Relaxed surfaces of PrSbO4 (P21/c)

Miller indices refer to the conventional cell with roughly a = 7.7 Å, b = 5.6 Å, c = 7.7 Å, beta = 100.8°. A slab's termination, or an adsorbate's site, needn't be the most stable one. Unless it was free, the lattice is the bulk crystal's, which may come from another functional.

A (100) slab (32 O, 8 Pr and 8 Sb atoms), relaxed in r2SCAN+rVV10:
48
Lattice="5.5518 0 0 0 7.7055 0 0 0 28.8048" pbc="T T F"
O 5.497 1.255 7.822
O 2.831 5.108 7.822
O 2.731 1.599 8.225
O 0.045 5.452 8.225
Pr 1.267 3.379 8.328
Pr 1.508 7.232 8.328
Sb 4.273 1.343 9.344
Sb 4.054 5.196 9.344
O 4.692 3.29 9.436
O 3.635 7.143 9.436
O 0.487 0.77 10.247
O 2.289 4.623 10.247
O 3.276 1.6 11.074
O 5.051 5.453 11.074
Sb 1.507 1.059 11.907
O 0.824 2.957 11.882
Sb 1.269 4.912 11.907
O 1.952 6.81 11.882
O 0.052 0.775 13.149
O 2.724 4.628 13.149
Pr 4.286 2.88 13.228
Pr 4.041 6.733 13.228
O 2.663 1.154 13.513
O 0.113 5.007 13.513
O 5.439 2.699 15.292
O 2.889 6.551 15.292
Pr 1.511 0.973 15.577
Pr 1.265 4.826 15.577
O 2.828 3.077 15.656
O 5.5 6.93 15.656
O 3.6 0.896 16.923
Sb 4.283 2.794 16.898
O 4.728 4.749 16.923
Sb 4.045 6.646 16.898
O 0.5 2.252 17.73
O 2.276 6.105 17.73
O 3.263 3.082 18.557
O 5.065 6.935 18.557
O 1.917 0.563 19.369
O 0.859 4.415 19.369
Sb 1.497 2.51 19.461
Sb 1.278 6.362 19.461
Pr 4.043 0.474 20.477
Pr 4.284 4.327 20.477
O 5.507 2.254 20.58
O 2.821 6.106 20.58
O 2.721 2.598 20.983
O 0.055 6.45 20.983

A (012) slab (64 O, 16 Pr and 16 Sb atoms), relaxed in r2SCAN+rVV10:
96
Lattice="7.6623 0 0 -1.4315 13.4393 0 0 0 28.3083" pbc="T T F"
O 4.908 12.252 7.992
O 7.419 1.615 8.312
O 6.273 8.495 8.516
O 3.43 7.65 8.603
O 3.348 2.667 8.795
O 1.528 5.081 8.788
O 0.769 12.006 8.977
Sb 6.192 0.349 9.111
Pr 6.336 10.765 9.147
Sb 5.12 7.124 9.227
Pr 7.035 3.872 9.348
O 4.628 5.135 9.294
Pr 1.965 0.967 9.478
Pr 1.304 7.343 9.546
Sb 2.922 4.208 9.841
O 6.819 6.243 9.805
O 2.965 13.161 9.757
Sb 2.238 11.328 10.041
O 1.194 9.701 10.161
O 5.82 1.898 10.328
O 6.072 13.031 10.28
O 3.966 10.468 10.439
O 1.287 3.139 10.494
O 2.635 5.92 11.063
O 4.997 7.776 11.06
O 6.236 10.432 11.512
O 3.643 3.307 11.614
O 6.474 4.008 11.676
O 1.958 0.667 11.817
O 1.923 11.648 11.931
O 0.707 7.479 12.018
Sb 4.633 9.42 12.13
Sb 5.349 2.496 12.169
Pr 6.386 6.226 12.359
Pr 5.646 12.789 12.551
O 4.747 0.605 12.724
O 2.936 8.56 12.654
Pr 0.532 9.752 12.668
Pr 1.369 2.893 12.817
Sb 2.303 6.631 12.892
O 6.996 1.69 12.986
Sb 1.589 13.21 13.158
O 1.072 5.187 13.316
O 5.881 8.526 13.336
O 3.998 5.871 13.547
O 4.366 10.887 13.451
O -0.039 12.149 13.606
O 5.071 3.227 14.014
O 2.591 1.36 14.294
O 6.269 5.877 14.703
O 2.233 12.156 14.761
O 1.865 7.139 14.857
O 0.35 9.5 14.972
O 5.159 12.839 14.992
Sb 4.642 4.816 15.15
O 0.666 2.897 15.322
Sb 3.928 11.395 15.417
Pr 6.293 1.694 15.491
O 2.915 3.982 15.585
Pr 5.699 8.274 15.641
O 3.295 9.466 15.655
Pr 0.585 5.237 15.758
Pr -0.156 11.8 15.949
Sb 2.313 2.09 16.139
Sb 1.598 8.607 16.179
O 5.524 10.548 16.29
O 4.308 6.379 16.377
O 5.704 3.92 16.491
O 1.188 0.579 16.632
O 4.019 1.28 16.694
O -0.006 7.594 16.796
O 1.234 10.25 17.249
O 3.595 12.106 17.245
O 6.375 1.448 17.814
O 2.265 7.558 17.869
O 1.842 2.689 17.98
O 0.159 4.995 18.028
O 5.037 8.326 18.147
Sb 3.993 6.698 18.267
Sb 4.74 0.379 18.467
O -0.588 11.783 18.504
O 3.266 4.866 18.551
Pr 5.697 3.62 18.83
Pr 4.927 10.683 18.763
Pr 0.628 0.715 18.961
O 1.603 12.891 19.015
Sb 1.111 10.903 19.082
Sb 1.471 4.238 19.198
Pr -0.106 7.261 19.162
O 5.462 6.021 19.331
O 4.314 1.92 19.513
O 4.703 12.946 19.52
O 2.801 10.377 19.705
O -0.043 9.531 19.793
O 0.243 2.972 19.996
O 1.323 5.774 20.316

A (210) slab (64 O, 16 Pr and 16 Sb atoms), relaxed in r2SCAN+rVV10:
96
Lattice="7.7055 0 0 1.4235 13.4154 0 0 0 27.8302" pbc="T T F"
O 2.112 1.533 7.742
O 4.518 11.544 8.112
O 6.515 8.162 8.285
O 8.189 11.549 8.438
O 2.969 4.427 8.481
O 8.231 5.872 8.64
O 2.313 8.043 8.585
Pr 2.585 12.793 8.737
O 4.788 2.189 8.925
Sb 2.472 6.186 9.03
Pr 4.403 9.405 8.966
Pr 6.308 12.792 9.012
O 4.472 6.735 9.108
O 6.975 0.818 9.245
Sb 2.754 2.507 9.209
Sb 6.446 6.463 9.189
Pr 8.24 9.541 9.432
Sb 6.595 2.647 9.589
O 0.787 3.131 9.758
O 6.071 4.607 9.817
O 2.798 0.607 10.059
O 2.694 10.681 10.069
O 6.081 10.347 10.301
O 6.984 7.417 10.796
O 2.206 6.121 10.937
O 3.072 3.092 11.05
O 6.53 12.753 11.41
O 6.491 2.572 11.514
O 3.094 8.84 11.792
O 8.287 10.357 11.771
O 2.221 12.664 11.84
Pr 0.987 3.999 12.044
Sb 2.544 10.754 12.028
Sb 6.374 10.896 12.15
Pr 2.908 0.38 12.328
Pr 4.803 4.15 12.261
O 4.748 6.654 12.278
O 4.442 11.333 12.407
Sb 2.823 7.088 12.595
Pr 6.756 0.499 12.712
Sb 6.631 7.229 12.718
O 6.915 5.311 12.821
O 0.897 7.555 13.006
O 1.207 1.934 13.135
O 6.143 9.155 13.061
O 2.71 5.182 13.216
O 4.59 1.669 13.371
O 6.899 11.943 13.823
O 2.23 10.663 14.007
O 3.116 7.521 14.46
O 4.996 4.008 14.614
O 6.498 7.256 14.696
O 1.562 0.035 14.769
O 6.808 1.635 14.824
O 0.79 3.879 15.009
Sb 1.074 1.961 15.113
Pr 0.95 8.691 15.118
Sb 4.883 2.102 15.235
O 4.687 11.273 15.423
Pr 4.797 8.81 15.502
O 2.957 2.536 15.553
Pr 2.902 5.04 15.569
Sb 2.755 11.709 15.68
Pr 6.718 5.191 15.786
Sb 6.585 11.851 15.802
O 4.612 0.35 16.038
O 6.908 9.942 15.99
O 8.548 12.249 16.059
O 1.214 6.618 16.316
O 2.599 9.852 16.42
O 4.634 6.098 16.78
O 5.499 3.069 16.893
O 0.722 1.773 17.034
O 3.048 12.258 17.53
O 4.907 8.583 17.771
O 6.435 11.924 17.762
O 1.635 4.583 18.014
O 6.918 6.059 18.073
Sb 1.11 6.543 18.241
Pr 8.594 13.064 18.398
Sb 1.259 2.727 18.641
Sb 4.952 6.683 18.621
O 8.436 8.372 18.585
O 3.234 2.455 18.722
Sb 5.233 3.004 18.8
Pr 2.821 9.813 18.818
O 2.918 7.001 18.905
Pr 4.726 13.2 18.865
Pr 6.544 9.813 19.093
O 5.392 1.147 19.245
O 7.18 3.318 19.19
O 4.736 4.763 19.349
O 8.645 11.056 19.392
O 1.191 1.028 19.545
O 4.611 11.062 19.718
O 5.594 7.657 20.088

A (001) slab (32 O, 8 Pr and 8 Sb atoms), relaxed in r2SCAN+rVV10:
48
Lattice="5.5518 0 0 0 7.6623 0 0 0 29.8888" pbc="T T F"
O 0.851 5.914 7.828
Pr 4.382 7.092 8.198
O 2.895 1.821 8.325
O 5.421 1.452 8.662
O 3.346 4.695 8.847
Sb 4.236 2.952 9.07
Sb 1.471 5.417 9.577
O 0.416 3.725 9.705
O 2.74 6.962 9.842
O 0.069 6.686 10.192
Pr 1.516 1.283 10.319
O 3.498 2.692 10.846
O 1.937 5.074 11.524
Pr 4.032 6.341 11.91
O 0.001 1.215 12.134
O 2.931 0.677 12.484
Sb 4.062 2.292 12.724
O 5.038 4.014 12.753
O 2.295 2.978 13.423
Sb 1.28 4.673 13.408
O 0.135 6.293 13.625
O 2.737 5.832 13.938
Pr 1.269 0.609 14.195
O 4.748 1.901 14.562
O 0.803 4.33 15.327
Pr 4.283 5.622 15.694
O 2.815 0.399 15.951
O 5.417 7.6 16.264
Sb 4.272 1.558 16.481
O 3.256 3.253 16.466
O 0.514 2.217 17.136
Sb 1.49 3.938 17.165
O 2.62 5.554 17.405
O 5.551 5.016 17.754
Pr 1.52 7.552 17.979
O 3.615 1.157 18.365
O 2.053 3.538 19.043
Pr 4.036 4.948 19.569
O 5.483 7.207 19.697
O 2.812 6.931 20.047
O 5.135 2.506 20.184
Sb 4.081 0.813 20.312
Sb 1.316 3.279 20.819
O 2.206 1.536 21.042
O 0.131 4.779 21.227
O 2.657 4.41 21.563
Pr 1.169 6.801 21.691
O 4.701 0.317 22.061

A (100) slab (48 O, 12 Pr and 12 Sb atoms), relaxed in r2SCAN+rVV10 with the first 28 atoms held:
72
Lattice="5.5518 0 0 0 7.7055 0 0 0 36.3337" pbc="T T F"
O 2.647 1.161 13.496
O 0.128 5.014 13.496
O 5.423 2.692 15.309
O 2.904 6.545 15.309
Pr 1.514 0.976 15.552
Pr 1.262 4.828 15.552
O 2.81 3.081 15.684
O 5.517 6.934 15.684
O 3.583 0.889 16.915
Sb 4.266 2.794 16.932
O 4.744 4.742 16.915
Sb 4.061 6.647 16.932
O 0.489 2.204 17.719
O 2.287 6.057 17.719
O 3.265 3.072 18.615
O 5.062 6.925 18.615
O 1.968 0.534 19.418
Sb 1.49 2.482 19.402
O 0.807 4.387 19.418
Sb 1.285 6.335 19.402
O 0.034 2.195 20.649
O 2.742 6.048 20.649
Pr 4.038 0.448 20.782
Pr 4.29 4.301 20.782
O 2.647 2.584 21.025
O 0.128 6.437 21.025
O 2.904 0.263 22.838
O 5.423 4.115 22.838
O 5.495 1.258 7.808
O 2.833 5.111 7.808
O 2.73 1.604 8.211
O 0.045 5.457 8.211
Pr 1.266 3.383 8.306
Pr 1.51 7.236 8.306
Sb 4.271 1.347 9.331
Sb 4.056 5.199 9.331
O 4.696 3.293 9.42
O 3.631 7.146 9.42
O 0.485 0.767 10.23
O 2.291 4.619 10.23
O 3.273 1.605 11.06
O 5.055 5.458 11.06
Sb 1.503 1.058 11.888
O 0.817 2.956 11.872
Sb 1.273 4.911 11.888
O 1.959 6.809 11.872
O 0.047 0.769 13.133
O 2.729 4.622 13.133
Pr 4.293 2.875 13.236
Pr 4.035 6.728 13.236
Pr 1.517 2.401 23.098
Pr 1.259 6.254 23.098
O 5.505 0.654 23.2
O 2.822 4.507 23.2
Sb 4.049 0.365 24.446
Sb 4.279 4.218 24.446
O 3.593 2.32 24.462
O 4.735 6.173 24.462
O 0.497 3.671 25.274
O 2.279 7.524 25.274
O 5.067 0.657 26.103
O 3.261 4.51 26.103
O 1.92 1.983 26.913
O 0.856 5.836 26.913
Sb 1.28 0.077 27.002
Sb 1.496 3.93 27.002
Pr 4.042 1.893 28.028
Pr 4.286 5.746 28.028
O 5.506 3.672 28.122
O 2.821 7.525 28.122
O 0.057 0.165 28.526
O 2.719 4.018 28.526
